Relaxed structures from a DFT study of F on O's site in amorphous InGaZnO4

They can include metastable forms and reference structures, such as a clean host or a free molecule. Learned potentials proposed many of the starting structures, and made any amorphous part.

A periodic cell (FGa24In24O95Zn24, charge +1), relaxed in r2SCAN:
168
Lattice="12.9318 0 0 0 12.9318 0 0 0 12.9318" pbc="T T T"
O 10.533 7.876 0.035
O 11.147 1.654 0.075
In 7.774 3.513 0.135
O 4.457 8.694 0.208
Zn 2.719 9.605 0.237
Zn 11.062 6.097 0.411
In 6.367 7.166 0.357
O 7.957 1.399 0.473
O 0.091 6.263 0.458
O 1.785 11.651 0.458
O 2.458 1.434 0.608
Ga 3.286 5.426 0.741
O 7.775 5.582 0.68
Ga 1.478 2.974 0.823
O 5.051 0.957 0.856
O 1.015 9.119 0.92
Ga 0.183 10.801 1.028
In 5.606 10.201 1.125
O 4.924 5.878 1.331
In 11.036 3.279 1.504
Ga 8.677 11.56 1.569
Ga 0.578 7.54 1.693
Zn 10.426 8.622 1.795
Zn 2.705 12.763 1.766
O 2.36 4.227 1.888
O 6.779 8.634 1.902
O 6.844 11.799 1.905
O 0.058 2.703 1.963
O 8.948 3.359 1.979
O 10.825 5.345 2.233
O 4.075 11.27 2.311
O 2.012 6.644 2.421
O 9.531 10.181 2.431
In 8.721 5.462 2.527
O 9.65 12.867 2.465
In 8.432 1.512 2.789
O 12.595 11.069 2.75
In 5.308 0.122 2.924
O 12.189 8.111 2.865
Zn 5.388 5.397 3.056
O 9.364 7.443 3.119
O 6.463 1.805 3.251
O 3.114 0.762 3.374
Ga 1.492 4.946 3.368
Zn 10.87 11.675 3.47
In 7.976 8.968 3.563
O 2.37 9.079 3.741
Ga 12.926 2.333 3.801
O 11.127 2.725 3.818
O 7.143 5.037 3.841
Zn 0.387 9.636 3.831
Zn 3.275 2.605 3.917
Ga 2.924 7.37 3.872
Ga 3.639 10.453 3.941
In 11.149 6.559 3.978
O 4.681 6.928 4.146
O 4.585 3.924 4.165
O 1.502 3.286 4.275
O 12.837 5.381 4.296
O 5.222 9.691 4.423
O 0.262 0.71 4.591
In 6.462 3.151 4.839
O 2.356 5.853 4.889
Ga 2.011 0.26 4.968
O 8.546 2.256 5.005
O 9.51 5.176 4.978
O 2.56 11.454 5.018
O 5.378 12.483 4.971
Ga 10.053 3.338 5.146
O 8.186 10.329 5.052
O 7.216 7.594 5.29
O 10.702 11.97 5.354
Ga 5.397 8.174 5.461
Zn 4.272 5.407 5.581
Ga 7.662 5.781 5.585
Zn 6.457 11.015 5.609
O 0.252 9.582 5.723
O 3.081 1.526 5.856
Ga 0.799 5.401 5.941
O 11.41 7.067 6.004
Zn 12.131 12.875 6.226
O 6.177 4.845 6.305
Ga 9.406 11.105 6.391
Zn 8.094 1.232 6.641
Zn 1.583 10.735 6.561
In 4.822 0.602 6.654
O 6.282 2.138 6.709
O 4.226 7.413 6.723
Ga 12.709 8.168 6.706
O 0.58 3.826 6.838
O 7.808 12.213 6.806
O 10.536 3.52 6.898
O 1.041 12.621 6.927
O 6.024 9.464 6.96
In 10.382 5.628 7.125
O 9.671 9.363 7.141
O 3.456 4.594 7.189
O 0.968 6.736 7.209
In 7.892 8.426 7.245
In 2.335 2.805 7.304
O 8.425 6.21 7.315
Zn 2.869 6.347 7.918
In 5.295 3.778 8.009
O 2.534 10.065 8.036
O 11.807 1.033 8.092
In 4.29 9.009 8.126
O 10.244 11.65 8.094
O 4.12 1.967 8.343
In 12.135 3.203 8.31
O 12.416 8.677 8.449
O 5.167 12.402 8.371
O 8.574 1.181 8.639
Zn 10.767 9.843 8.725
O 11.595 5.306 8.752
In 7.202 12.326 8.845
In 0.761 0.122 8.945
Ga 10.264 0.347 8.914
O 1.276 2.341 9.076
O 7.33 7.798 9.142
Zn 12.549 6.831 9.194
Zn 7.801 5.917 9.276
O 2.931 7.625 9.32
O 6.717 4.228 9.517
In 1.293 9.421 9.6
Ga 4.469 0.705 9.721
O 0.111 11.185 9.69
O 4.011 4.433 9.795
O 7.72 10.711 9.95
Zn 7.552 2.349 9.977
O 5.103 9.339 10.056
O 3.023 12.383 10.128
O 11.289 2.971 10.213
O 6.336 0.776 10.447
F 1.09 5.321 10.378
Ga 6.914 9.104 10.366
O 9.328 5.904 10.495
In 2.376 3.441 10.628
O 10.221 9.319 10.552
O 10.257 12.765 10.713
Ga 10.107 4.28 10.923
O 0.14 7.84 10.851
Zn 4.109 10.876 10.855
Ga 5.403 4.649 10.964
O 0.219 0.623 11.069
Zn 9.269 10.909 11.132
O 3.645 1.702 11.153
In 3.949 7.796 11.161
O 2.62 9.614 11.231
Zn 11.995 11.909 11.164
O 8.739 3.063 11.271
O 5.535 6.406 11.432
Zn 9.229 7.652 11.409
Ga 12.207 2.198 11.622
Ga 0.959 6.53 11.822
Zn 11.711 8.968 11.79
In 2.123 0.207 11.863
O 7.529 8.455 11.967
O 0.769 3.202 12.058
O 5.88 3.34 12.19
O 5.343 11.338 12.273
Zn 9.564 0.786 12.388
O 2.658 6.624 12.401
In 6.574 0.031 12.586
O 3.331 3.903 12.555
O 10.857 4.399 12.587
O 11.865 10.72 12.648
O 8.598 11.839 12.68
Ga 4.349 2.331 12.806

A periodic cell (FGa24In24O95Zn24, charge +1), relaxed in HSE06:
168
Lattice="12.9318 0 0 0 12.9318 0 0 0 12.9318" pbc="T T T"
O 11.131 1.681 0.044
O 10.522 7.869 0.032
In 7.75 3.487 0.15
O 4.61 8.616 0.151
Zn 2.767 9.082 0.242
In 6.368 7.157 0.347
Zn 11.078 6.099 0.431
O 7.936 1.382 0.492
O 0.092 6.343 0.459
O 1.691 11.872 0.471
O 2.523 1.566 0.568
Ga 3.313 5.445 0.676
O 7.742 5.546 0.7
O 5.001 0.899 0.846
Ga 1.398 2.978 0.829
O 1.091 9.158 1.03
Ga 0.26 10.852 1.036
In 5.618 10.177 1.176
O 4.914 5.895 1.34
In 11.004 3.277 1.496
Ga 8.674 11.568 1.578
Ga 0.553 7.572 1.742
Zn 2.819 12.822 1.691
O 2.264 4.318 1.753
Zn 10.413 8.622 1.794
O 0.003 2.651 1.944
O 6.794 8.619 1.925
O 6.856 11.785 1.947
O 8.938 3.347 1.981
O 10.807 5.336 2.241
O 4.1 11.261 2.335
O 9.525 10.183 2.426
In 8.713 5.458 2.524
O 1.99 6.695 2.469
O 9.647 12.878 2.462
O 12.6 11.063 2.748
In 8.432 1.508 2.799
In 5.341 0.093 2.947
O 12.155 8.121 2.882
Zn 5.4 5.416 3.057
O 9.356 7.431 3.119
O 6.474 1.784 3.262
Ga 1.493 4.983 3.325
O 3.149 0.768 3.355
Zn 10.866 11.656 3.445
In 7.991 8.964 3.57
Ga 12.913 2.338 3.791
O 11.126 2.744 3.836
O 7.151 5.035 3.844
O 2.381 9.084 3.808
Zn 3.285 2.603 3.94
Ga 2.921 7.376 3.926
Zn 0.395 9.663 3.851
In 11.137 6.557 3.983
Ga 3.638 10.465 3.964
O 4.607 3.914 4.138
O 1.506 3.301 4.165
O 4.679 6.924 4.162
O 12.845 5.405 4.275
O 5.215 9.694 4.443
O 0.282 0.727 4.582
In 6.47 3.151 4.83
Ga 2.032 0.271 4.9
O 2.369 5.821 4.877
O 8.545 2.262 5.015
O 9.505 5.186 4.98
O 8.186 10.326 5.041
O 2.568 11.477 5.043
O 5.381 12.483 4.989
Ga 10.043 3.353 5.154
O 7.215 7.589 5.307
O 10.686 11.952 5.331
Ga 5.404 8.176 5.463
Zn 4.288 5.375 5.561
Ga 7.66 5.778 5.591
Zn 6.463 11.007 5.619
O 0.253 9.597 5.738
O 3.056 1.528 5.848
Ga 0.805 5.381 5.914
O 11.396 7.092 5.994
Zn 12.123 12.844 6.179
O 6.181 4.83 6.302
Ga 9.403 11.094 6.386
In 4.802 0.611 6.647
Zn 8.064 1.222 6.647
Zn 1.573 10.764 6.587
O 6.259 2.137 6.685
O 4.209 7.455 6.709
Ga 12.718 8.169 6.698
O 0.585 3.8 6.794
O 7.822 12.199 6.82
O 10.532 3.562 6.896
O 6.03 9.456 6.974
O 0.979 12.622 6.96
In 10.378 5.66 7.12
O 0.978 6.738 7.148
O 3.46 4.575 7.163
O 9.629 9.364 7.16
In 2.335 2.798 7.312
O 8.421 6.197 7.321
In 7.876 8.402 7.264
Zn 2.871 6.37 7.843
In 5.282 3.764 8.007
O 11.742 1.084 8.104
In 4.285 9.041 8.114
O 2.531 10.071 8.054
O 10.296 11.649 8.067
O 4.107 1.943 8.336
In 12.121 3.245 8.289
O 5.168 12.412 8.339
O 12.443 8.7 8.439
O 8.539 1.151 8.659
O 11.645 5.352 8.691
Zn 10.759 9.83 8.717
In 7.173 12.309 8.842
In 0.613 0.172 8.925
Ga 10.228 0.328 8.912
O 1.247 2.365 9.058
Zn 12.55 6.877 9.203
O 7.326 7.776 9.151
Zn 7.764 5.881 9.296
O 2.955 7.612 9.28
O 6.679 4.18 9.525
In 1.322 9.466 9.637
Ga 4.467 0.671 9.728
O 3.989 4.419 9.747
O 0.163 11.224 9.747
O 7.717 10.703 9.935
Zn 7.518 2.336 10.008
O 5.114 9.319 10.043
O 11.295 3.039 10.203
O 3.152 12.323 10.268
F 1.117 5.367 10.435
Ga 6.923 9.097 10.364
O 6.314 0.737 10.464
O 9.327 5.884 10.479
In 2.361 3.45 10.602
O 10.216 9.325 10.551
O 10.264 12.748 10.709
O 0.145 7.885 10.853
O 0.204 0.672 11.046
Ga 10.078 4.273 10.954
Ga 5.309 4.562 11.009
In 4.024 7.716 11.049
Zn 4.133 10.799 11.012
O 3.608 1.737 11.114
Zn 9.254 10.92 11.125
Zn 12.01 11.929 11.212
O 8.728 3.048 11.298
O 2.649 9.514 11.278
O 5.53 6.322 11.436
Zn 9.236 7.64 11.393
Ga 12.192 2.242 11.601
In 2.103 0.259 11.834
Ga 0.968 6.597 11.835
Zn 11.688 8.987 11.804
O 7.53 8.409 11.947
O 0.776 3.219 12.045
O 5.891 3.243 12.184
O 5.457 11.259 12.325
Zn 9.556 0.774 12.4
O 3.472 4.019 12.42
O 2.658 6.766 12.454
In 6.564 0.021 12.607
O 10.868 4.407 12.596
O 11.928 10.709 12.67
O 8.61 11.845 12.693
Ga 4.305 2.313 12.796

A periodic cell (FGa24In24O95Zn24, charge -1), relaxed in r2SCAN:
168
Lattice="12.9318 0 0 0 12.9318 0 0 0 12.9318" pbc="T T T"
O 11.229 1.784 0.011
In 8.075 3.672 0.009
O 10.506 7.9 0.067
O 4.39 8.717 0.204
Zn 2.641 9.623 0.213
O 8.059 1.468 0.389
Zn 11.048 6.074 0.368
In 6.298 7.194 0.372
O 0.052 6.175 0.521
O 1.756 11.638 0.489
O 2.419 1.387 0.665
Ga 3.193 5.474 0.658
O 7.695 5.644 0.765
O 5.146 1.064 0.868
Ga 1.439 2.901 0.876
O 0.97 9.13 0.962
In 5.567 10.256 1.067
Ga 0.138 10.804 1.067
O 4.803 5.959 1.335
Ga 8.679 11.564 1.518
In 11.019 3.302 1.598
Ga 0.546 7.503 1.65
O 2.332 4.218 1.804
Zn 10.425 8.601 1.839
Zn 2.608 12.739 1.843
O 6.734 8.707 1.872
O 6.83 11.852 1.88
O 0.026 2.666 2.019
O 8.933 3.365 2.063
O 10.824 5.371 2.267
O 4.058 11.287 2.317
O 2.021 6.645 2.372
O 9.523 10.195 2.416
O 9.638 12.859 2.453
In 8.714 5.471 2.575
In 8.38 1.492 2.664
O 12.58 11.064 2.799
In 5.279 0.122 2.93
O 12.191 8.095 2.878
Zn 5.355 5.372 3.004
O 9.343 7.475 3.137
O 6.484 1.741 3.338
Ga 1.506 4.939 3.306
O 3.099 0.743 3.417
In 7.941 8.985 3.539
Zn 10.817 11.637 3.473
O 7.085 5.061 3.831
Ga 2.939 7.349 3.825
O 2.368 9.058 3.752
Ga 12.926 2.35 3.875
O 11.151 2.777 3.93
Zn 0.36 9.577 3.856
Ga 3.631 10.435 3.937
Zn 3.296 2.579 3.979
In 11.135 6.543 4.015
O 4.696 6.93 4.12
O 4.606 3.899 4.167
O 12.861 5.363 4.246
O 1.529 3.291 4.263
O 5.22 9.684 4.41
O 0.267 0.72 4.649
In 6.514 3.18 4.842
O 2.397 5.808 4.817
O 9.458 5.194 4.862
Ga 2.004 0.228 5.043
O 8.165 10.368 5.008
O 2.536 11.417 5.015
O 5.326 12.454 4.985
O 8.574 2.327 5.095
Ga 10.056 3.447 5.231
O 7.213 7.605 5.271
Ga 5.391 8.163 5.448
O 10.697 11.94 5.362
Zn 4.301 5.424 5.577
Ga 7.719 5.791 5.576
Zn 6.432 11.002 5.612
O 0.227 9.54 5.757
O 3.084 1.511 5.891
Ga 0.822 5.385 5.876
O 11.413 7.035 6
Zn 12.143 12.81 6.237
O 6.209 4.864 6.311
Ga 9.37 11.095 6.374
Zn 8.107 1.234 6.633
Zn 1.584 10.656 6.559
In 4.85 0.599 6.671
O 6.283 2.142 6.709
O 4.232 7.394 6.705
Ga 12.711 8.097 6.751
O 7.784 12.215 6.798
O 0.615 3.837 6.862
O 1.069 12.573 6.926
O 10.619 3.718 6.974
O 6.005 9.466 6.953
O 1.044 6.738 7.078
O 9.626 9.364 7.126
O 3.478 4.598 7.181
In 7.868 8.395 7.234
In 2.384 2.819 7.338
O 8.478 6.225 7.278
In 10.544 5.825 7.553
Zn 2.8 6.314 7.94
In 5.335 3.79 7.996
O 11.825 0.953 8.073
In 4.279 8.97 8.134
O 2.526 10.067 8.074
O 10.205 11.622 8.093
In 12.19 3.034 8.23
O 4.155 1.964 8.354
O 5.181 12.399 8.399
O 12.353 8.648 8.474
O 8.601 1.162 8.611
Zn 10.732 9.833 8.714
Ga 10.27 0.308 8.902
In 7.225 12.314 8.851
In 0.928 0.032 8.975
O 1.329 2.267 9.076
O 7.239 7.768 9.103
Zn 7.806 5.905 9.195
O 2.944 7.632 9.291
O 6.767 4.224 9.489
Zn 11.848 7.003 9.544
In 1.251 9.345 9.613
Ga 4.515 0.727 9.738
O 0.111 11.175 9.7
O 4.113 4.392 9.762
Zn 7.596 2.396 9.942
O 7.722 10.668 9.922
F 1.352 5.238 10.122
O 5.072 9.332 10.07
O 2.994 12.442 10.092
O 11.484 3.108 10.179
Ga 6.879 9.067 10.347
O 6.387 0.792 10.433
In 2.462 3.466 10.639
O 9.167 5.888 10.555
O 10.229 9.299 10.562
O 10.272 12.795 10.714
Zn 4.098 10.881 10.809
O 0.21 8.004 10.946
Ga 10.348 4.47 10.956
Ga 5.454 4.685 10.969
O 11.822 5.766 11.032
O 0.296 0.615 11.084
O 8.96 2.963 11.122
O 3.732 1.7 11.204
In 3.806 7.766 11.193
O 2.612 9.671 11.216
Zn 9.25 10.874 11.156
Zn 12.016 11.926 11.175
O 5.458 6.441 11.451
Zn 9.198 7.628 11.478
Ga 12.343 2.211 11.566
Ga 0.629 6.292 11.664
In 2.205 0.202 11.911
Zn 11.723 8.987 11.862
O 7.489 8.457 11.962
Zn 9.596 1.155 12.101
O 0.849 3.268 12.088
O 6.101 3.392 12.133
O 2.426 6.531 12.281
O 5.242 11.46 12.269
O 3.535 3.96 12.492
In 6.631 0.067 12.581
O 8.478 11.757 12.647
O 11.821 10.775 12.684
Ga 4.564 2.437 12.769
O 10.249 4.394 12.818

A periodic cell (FGa24In24O95Zn24, charge -1), relaxed in HSE06:
168
Lattice="12.9318 0 0 0 12.9318 0 0 0 12.9318" pbc="T T T"
O 10.502 7.899 0.067
O 4.401 8.724 0.198
Zn 2.639 9.612 0.204
O 8.043 1.471 0.295
Zn 11.069 6.077 0.363
In 6.29 7.203 0.374
O 0.063 6.207 0.526
O 1.76 11.646 0.486
Ga 3.212 5.467 0.648
O 2.41 1.378 0.677
O 7.691 5.653 0.77
O 5.184 1.094 0.876
Ga 1.44 2.894 0.889
O 0.988 9.141 1
In 5.552 10.26 1.082
Ga 0.151 10.809 1.069
O 4.805 5.968 1.344
Ga 8.654 11.524 1.505
In 11.01 3.306 1.596
Ga 0.553 7.515 1.671
O 2.309 4.241 1.786
Zn 10.419 8.587 1.845
Zn 2.627 12.74 1.847
O 6.731 8.723 1.875
O 6.816 11.862 1.886
O 0.01 2.663 2.012
O 8.922 3.345 2.018
O 10.811 5.361 2.266
O 4.062 11.285 2.343
O 2.009 6.653 2.407
O 9.504 10.179 2.414
O 9.608 12.85 2.395
In 8.307 1.453 2.456
In 8.714 5.458 2.568
O 12.566 11.066 2.791
O 12.181 8.088 2.883
In 5.281 0.112 2.964
Zn 5.363 5.364 3.01
O 9.332 7.46 3.134
Ga 1.502 4.948 3.303
O 3.118 0.741 3.431
O 6.535 1.685 3.378
Zn 10.794 11.659 3.45
In 7.944 8.969 3.541
O 7.101 5.049 3.825
O 2.369 9.048 3.781
Ga 12.915 2.35 3.867
O 11.151 2.795 3.942
Ga 2.936 7.341 3.854
Zn 0.347 9.584 3.86
Zn 3.289 2.58 4.008
In 11.132 6.534 4.012
Ga 3.619 10.431 3.957
O 4.69 6.913 4.137
O 1.519 3.292 4.236
O 4.642 3.865 4.163
O 12.864 5.371 4.253
O 5.197 9.673 4.433
O 0.269 0.731 4.654
In 6.554 3.166 4.843
O 2.404 5.784 4.824
O 9.466 5.205 4.857
Ga 1.996 0.232 5.049
O 8.152 10.357 4.998
O 2.524 11.424 5.021
O 5.314 12.444 5.008
O 8.568 2.402 5.223
Ga 10.066 3.465 5.25
O 7.205 7.596 5.276
O 10.681 11.937 5.345
Ga 5.386 8.153 5.457
Zn 4.317 5.39 5.566
Ga 7.726 5.785 5.571
Zn 6.425 10.986 5.62
O 0.233 9.537 5.76
O 3.065 1.507 5.914
Ga 0.831 5.361 5.874
O 11.4 7.066 5.981
Zn 12.127 12.801 6.239
O 6.223 4.852 6.304
Ga 9.361 11.092 6.363
Zn 1.58 10.661 6.571
In 4.836 0.602 6.674
Zn 8.088 1.234 6.665
O 6.25 2.138 6.705
O 4.219 7.403 6.708
Ga 12.713 8.096 6.746
O 7.787 12.206 6.811
O 0.643 3.826 6.878
O 1.048 12.571 6.942
O 10.681 3.77 6.97
O 6 9.445 6.964
O 1.032 6.726 7.061
O 9.587 9.373 7.134
O 3.495 4.587 7.182
In 7.855 8.382 7.232
O 8.487 6.225 7.269
In 2.4 2.82 7.367
In 10.553 5.861 7.536
Zn 2.805 6.333 7.907
In 5.34 3.782 7.985
O 11.809 0.973 8.086
In 4.273 8.962 8.139
O 2.525 10.047 8.077
O 10.246 11.62 8.064
In 12.201 3.038 8.23
O 4.156 1.965 8.363
O 5.173 12.413 8.394
O 12.373 8.665 8.465
O 8.587 1.129 8.64
Zn 10.725 9.816 8.701
In 7.2 12.307 8.847
Ga 10.264 0.287 8.897
In 0.915 0.046 8.979
O 1.338 2.258 9.084
O 7.247 7.765 9.099
Zn 7.826 5.901 9.187
O 2.966 7.62 9.291
O 6.759 4.226 9.47
Zn 11.868 6.984 9.527
In 1.25 9.357 9.614
Ga 4.505 0.73 9.742
O 0.142 11.195 9.717
O 4.114 4.37 9.763
O 7.699 10.672 9.915
Zn 7.582 2.395 9.953
O 5.072 9.33 10.062
O 3.002 12.451 10.118
O 11.513 3.137 10.177
F 1.361 5.231 10.157
Ga 6.874 9.06 10.338
O 6.369 0.781 10.438
O 9.174 5.887 10.557
O 10.221 9.31 10.559
In 2.479 3.464 10.657
O 10.271 12.783 10.71
Zn 4.094 10.87 10.818
O 0.215 8.017 10.939
Ga 10.377 4.495 10.951
Ga 5.455 4.695 10.95
O 0.302 0.626 11.09
O 8.971 2.986 11.096
O 11.837 5.782 11.055
Zn 9.229 10.881 11.143
O 3.736 1.704 11.218
In 3.808 7.764 11.188
O 2.615 9.649 11.21
Zn 12.027 11.935 11.183
O 5.444 6.439 11.46
Zn 9.194 7.633 11.481
Ga 12.363 2.229 11.56
Ga 0.641 6.319 11.673
In 2.202 0.215 11.919
O 7.473 8.441 11.949
Zn 11.711 8.988 11.854
Zn 9.617 1.206 12.043
O 0.878 3.252 12.094
O 6.125 3.415 12.111
O 2.439 6.539 12.291
O 5.207 11.462 12.3
O 3.561 3.956 12.5
In 6.61 0.042 12.564
O 8.414 11.708 12.646
O 11.846 10.771 12.682
Ga 4.605 2.446 12.754
O 10.25 4.402 12.811
O 11.232 1.813 12.923
In 8.095 3.721 12.896
